Relaxed structures from a DFT study of 2,2,6,6-tetramethyl-3,5-heptanedione (enol) adsorbed on α-cristobalite SiO2(101) with 2.4 OSiMe3 and 2.4 OH per nm²

They can include metastable forms and reference structures, such as a clean host or a free molecule. Learned potentials proposed many of the starting structures, and made any amorphous part.

A slab (C12H48O64Si36), relaxed in r2SCAN+rVV10 with the first 40 atoms held:
160
Lattice="12.8567 0 0 -2.0524 12.6918 0 0 0 29" pbc="T T F"
H 7.08 2.814 5
H 3.353 5.987 5
H -0.375 9.16 5
H 8.755 12.333 5
H 1.73 0.184 5.474
H 10.859 3.357 5.474
H 7.132 6.53 5.474
H 3.405 9.703 5.474
O 5.86 1.102 6.332
O 2.133 4.275 6.332
O 11.262 7.448 6.332
O 7.535 10.621 6.332
Si 6.589 2.542 6.355
Si 2.862 5.715 6.355
Si -0.866 8.888 6.355
Si 8.264 12.061 6.355
Si 2.254 0.294 6.843
O 9.267 0.518 6.773
Si 11.383 3.467 6.843
O 5.539 3.691 6.773
Si 7.656 6.64 6.843
O 1.812 6.864 6.773
Si 3.929 9.813 6.843
O 10.941 10.037 6.773
O 0 2.816 6.898
O 9.129 5.989 6.898
O 5.402 9.162 6.898
O 1.675 12.335 6.898
Si 5.232 0.017 7.345
O 2.383 1.84 7.29
Si 1.505 3.19 7.345
O 11.512 5.013 7.29
Si 10.634 6.363 7.345
O 7.785 8.186 7.29
Si 6.907 9.536 7.345
O 4.058 11.358 7.29
O 7.806 2.577 7.414
O 4.078 5.75 7.414
O 0.351 8.923 7.414
O 9.48 12.096 7.414
Si 9.104 1.722 7.835
Si 5.377 4.891 7.847
Si 1.649 8.069 7.839
O 10.41 2.671 7.866
O 6.681 5.844 7.866
O 2.957 9.016 7.865
Si 10.778 11.235 7.854
O -0.774 12.19 7.865
O 5.281 0.634 8.837
O 10.676 7 8.828
O 6.937 10.15 8.847
O 1.52 3.801 8.851
O 8.88 1.122 9.31
O 5.18 4.295 9.334
O 1.43 7.486 9.324
O 10.586 10.64 9.344
O 9.607 5.067 10.217
O 2.118 11.406 10.235
Si 4.838 0.185 10.321
O 0.485 1.887 10.3
Si 10.248 6.55 10.316
O 5.877 8.223 10.259
Si 6.509 9.709 10.341
Si 1.121 3.37 10.359
O 11.093 0.574 10.654
O 7.373 3.765 10.732
O 3.633 6.936 10.672
Si 9.596 1.161 10.752
Si 5.862 4.322 10.799
Si 2.137 7.526 10.772
O -0.112 10.096 10.789
Si -1.621 10.668 10.828
O 3.731 1.215 10.882
O 9.137 7.566 10.897
O 5.398 10.721 10.938
O 0.021 4.377 10.989
O 6.108 0.229 11.313
Si 12.548 0.881 11.293
O 9.684 2.671 11.331
O 2.413 3.428 11.324
Si 8.873 4.066 11.258
O 11.532 6.597 11.288
Si 5.103 7.226 11.273
O 7.77 9.755 11.342
Si 1.388 10.423 11.302
O 5.911 5.832 11.389
O 2.208 9.03 11.373
O -1.554 12.181 11.405
O 8.723 0.242 11.737
Si 3.638 2.51 11.847
O 4.998 3.381 11.781
O 1.279 6.594 11.759
O 10.344 9.747 11.809
Si 5.315 12.06 11.848
Si -0.086 5.736 11.866
Si 9 8.852 11.875
O 12.447 1.485 12.795
O 8.911 4.675 12.76
O 5.048 7.832 12.777
O 1.429 11.062 12.793
H 12.068 2.362 12.909
H 8.463 5.509 12.925
H 4.668 8.708 12.903
H 1.078 11.949 12.92
O 3.392 1.993 13.349
O -0.306 5.41 13.425
O 8.731 8.333 13.365
H 0.021 8.497 13.431
O 5.141 11.684 13.4
H 7.658 2.127 13.641
H 11.188 8.214 13.848
H 5.971 1.721 13.956
H 3.885 4.957 14.174
C -0.648 8.147 14.222
H 9.887 0.332 14.291
H 6.401 9.871 14.34
C 6.98 1.675 14.37
H 0.936 3.627 14.398
H 6.878 6.042 14.415
H 2.27 6.816 14.517
H 5.255 3.978 14.696
Si -0.162 6.429 14.744
Si 5.445 12.618 14.754
Si 3.184 2.667 14.86
C 4.212 4.221 14.913
Si 8.101 8.133 14.885
H 0.839 1.989 15.046
C 1.369 2.941 15.128
H 8.483 5.638 15.062
C 7.653 6.342 15.128
H 5.673 8.486 15.148
H -0.548 8.849 15.053
C 6.551 9.133 15.127
C 7.268 12.634 15.14
H 7.011 2.301 15.266
C 1.602 6.519 15.328
H 7.669 11.652 15.391
H 1.965 5.579 15.741
H 10.565 5.654 15.741
H 3.395 11.759 15.815
H 4.176 4.702 15.893
H 9.676 9.727 15.922
H 3.316 0.463 15.971
H 9.51 0.606 15.989
H 4.85 1.324 16.129
C 3.769 1.445 16.131
H 1.185 3.345 16.127
C 11.608 5.687 16.058
H 7.212 6.232 16.124
H 1.679 7.28 16.11
H 10.264 8.078 16.133
C 9.369 8.698 16.125
H 6.605 9.664 16.079
C 4.438 11.856 16.12
H 11.923 4.66 16.258
H 4.804 10.858 16.361
H 11.662 6.244 16.996
H 4.469 12.457 17.032
H 3.471 1.782 17.128
H 8.933 8.672 17.127

The free adsorbate (C11H20O2), relaxed in r2SCAN+rVV10:
33
C11H20O2
C -2.975 0.741 -0.095
C -1.909 1.478 -0.917
C -1.438 2.725 -0.153
C -2.495 1.894 -2.263
C -0.711 0.555 -1.134
O -0.34 0.291 -2.301
C -0.025 0.008 -0.003
C 1.056 -0.819 -0.192
O 1.469 -1.113 -1.407
C 1.874 -1.459 0.907
C 3.318 -0.947 0.781
C 1.852 -2.981 0.696
C 1.333 -1.128 2.295
H -3.307 -0.164 -0.608
H -3.841 1.391 0.044
H -2.606 0.456 0.891
H -0.66 3.252 -0.708
H -1.043 2.474 0.832
H -2.28 3.408 -0.017
H -2.826 1.026 -2.833
H -1.759 2.422 -2.868
H -3.351 2.552 -2.101
H -0.353 0.242 0.995
H 0.822 -0.604 -2.027
H 3.361 0.135 0.923
H 3.94 -1.417 1.546
H 3.73 -1.183 -0.199
H 2.464 -3.463 1.461
H 0.835 -3.371 0.775
H 2.247 -3.244 -0.284
H 1.953 -1.617 3.048
H 0.309 -1.483 2.423
H 1.356 -0.055 2.492
